Relaxed surfaces of BaAu3Si (I4mm)

Miller indices refer to the conventional cell with roughly a = 4.7 Å, c = 10.2 Å. A slab's termination, or an adsorbate's site, needn't be the most stable one. Unless it was free, the lattice is the bulk crystal's, which may come from another functional.

A (112) slab with O added as an adsorbate (Au9Ba3OSi3), relaxed in RPBE with the first 9 atoms held:
16
Lattice="6.2214 0 0 0 6.7781 0 0 0 22.845" pbc="T T F"
Au 3.585 0 6.862
Ba 4.445 3.389 7.095
Au 1.229 1.784 7.192
Au 1.229 4.994 7.192
Si 5.796 0 7.914
Au 1.776 3.389 9.492
Au 5.521 1.695 9.904
Au 5.521 5.084 9.904
Ba 2.52 0 9.975
Si 3.821 3.287 10.941
Au 0.087 0.159 12.348
Au 3.961 5.278 12.375
Au 3.705 1.504 12.717
Ba 0.86 3.516 13.346
Si 2.154 6.517 13.556
O 1.703 5.503 14.728

A (112) slab with O added as an adsorbate (Au9Ba3OSi3), relaxed in RPBE with the first 9 atoms held:
16
Lattice="6.2214 0 0 0 6.7781 0 0 0 22.845" pbc="T T F"
Au 3.585 0 6.862
Ba 4.445 3.389 7.095
Au 1.229 1.784 7.192
Au 1.229 4.994 7.192
Si 5.796 0 7.914
Au 1.776 3.389 9.492
Au 5.521 1.695 9.904
Au 5.521 5.084 9.904
Ba 2.52 0 9.975
Si 3.902 3.389 10.751
Au 6.073 0 12.165
Au 3.103 1.915 12.712
Au 3.103 4.863 12.712
Ba 0.12 3.389 13.399
Si 1.865 0 13.641
O 1.197 0 15.078
